Relaxed surfaces of MoSi (P4/nmm)

Miller indices refer to the conventional cell with roughly a = 3.2 Å, c = 5.5 Å. A slab's termination, or an adsorbate's site, needn't be the most stable one. Unless it was free, the lattice is the bulk crystal's, which may come from another functional.

A (110) slab (8 Mo and 8 Si atoms), relaxed in r2SCAN:
16
Lattice="4.4986 0 0 0 5.5029 0 0 0 21.3279" pbc="T T F"
Si 2.249 2.054 7.223
Si 0 3.449 7.223
Mo 0 0.738 7.406
Mo 2.249 4.765 7.406
Si 0 2.098 9.508
Si 2.249 3.405 9.508
Mo 2.249 0.811 9.564
Mo 0 4.692 9.564
Mo 0 0.811 11.763
Si 2.249 2.098 11.82
Si 0 3.405 11.82
Mo 2.249 4.692 11.763
Mo 2.249 0.738 13.921
Mo 0 4.765 13.921
Si 0 2.054 14.105
Si 2.249 3.449 14.105

A (110) slab with C added as an adsorbate (1 C, 16 Mo and 16 Si atoms), relaxed in r2SCAN with the first 16 atoms held:
33
Lattice="4.4986 5.5029 0 -4.4986 5.5029 0 0 0 21.3279" pbc="T T F"
Si 0 3.449 5.973
Si -2.249 7.557 5.973
Si 2.249 7.557 5.973
Si 0 8.952 5.973
Mo 0 0.738 6.156
Mo -2.249 4.765 6.156
Mo 2.249 4.765 6.156
Mo 0 6.241 6.156
Si 0 2.098 8.258
Si -2.249 3.405 8.258
Si 2.249 3.405 8.258
Mo 0 4.692 8.314
Mo -2.249 6.314 8.314
Mo 2.249 6.314 8.314
Si 0 7.601 8.258
Mo 0 10.195 8.314
Mo 0.021 0.815 10.54
Mo -2.249 4.695 10.526
Mo 2.249 4.673 10.523
Mo -0.021 6.317 10.54
Si -2.249 7.628 10.507
Si 2.249 7.559 10.51
Si -0.009 3.428 10.588
Si 0.009 8.931 10.588
Mo 2.249 6.16 12.675
Mo -2.249 6.51 12.721
Si -0.061 2.012 12.837
Si -2.249 3.107 12.782
Mo -0.209 4.717 12.769
Si 0.061 7.514 12.837
Mo 0.209 10.22 12.769
Si 2.249 3.596 12.964
C -2.249 4.73 13.602

A (110) slab with O added as an adsorbate (16 Mo, 1 O and 16 Si atoms), relaxed in r2SCAN with the first 16 atoms held:
33
Lattice="4.4986 5.5029 0 -4.4986 5.5029 0 0 0 21.3279" pbc="T T F"
Si 0 3.449 5.973
Si -2.249 7.557 5.973
Si 2.249 7.557 5.973
Si 0 8.952 5.973
Mo 0 0.738 6.156
Mo -2.249 4.765 6.156
Mo 2.249 4.765 6.156
Mo 0 6.241 6.156
Si 0 2.098 8.258
Si -2.249 3.405 8.258
Si 2.249 3.405 8.258
Mo 0 4.692 8.314
Mo -2.249 6.314 8.314
Mo 2.249 6.314 8.314
Si 0 7.601 8.258
Mo 0 10.195 8.314
Mo -0.019 0.815 10.536
Mo -2.249 4.694 10.519
Mo 2.249 4.671 10.532
Mo 0.019 6.318 10.536
Si -2.249 7.554 10.513
Si 2.249 7.622 10.546
Si -0.006 3.42 10.576
Si 0.006 8.923 10.576
Si 2.249 3.237 12.742
Mo 0.103 4.715 12.72
Mo -2.249 6.18 12.668
Mo 2.249 6.319 12.673
Mo -0.103 10.218 12.72
Si 0.032 2.023 12.851
Si -2.249 3.472 12.872
Si -0.032 7.526 12.851
O 2.249 4.511 13.881

A (110) slab with O added as an adsorbate (16 Mo, 1 O and 16 Si atoms), relaxed in r2SCAN with the first 16 atoms held:
33
Lattice="4.4986 5.5029 0 -4.4986 5.5029 0 0 0 21.3279" pbc="T T F"
Si 0 3.449 5.973
Si -2.249 7.557 5.973
Si 2.249 7.557 5.973
Si 0 8.952 5.973
Mo 0 0.738 6.156
Mo -2.249 4.765 6.156
Mo 2.249 4.765 6.156
Mo 0 6.241 6.156
Si 0 2.098 8.258
Si -2.249 3.405 8.258
Si 2.249 3.405 8.258
Mo 0 4.692 8.314
Mo -2.249 6.314 8.314
Mo 2.249 6.314 8.314
Si 0 7.601 8.258
Mo 0 10.195 8.314
Mo 0.013 0.816 10.528
Mo -2.235 4.677 10.51
Mo 2.235 4.687 10.528
Mo -0.017 6.328 10.511
Si -0.006 3.389 10.575
Si -2.245 7.616 10.576
Si 2.241 7.579 10.557
Si 0.006 8.928 10.556
Mo -0.1 4.77 12.655
Mo -2.15 6.235 12.656
Mo 2.213 6.223 12.672
Mo 0.036 10.284 12.669
Si -0.186 2.021 12.849
Si -2.3 3.426 12.837
Si 0.05 7.576 12.841
Si 2.433 3.48 12.851
O 1.117 2.761 13.72
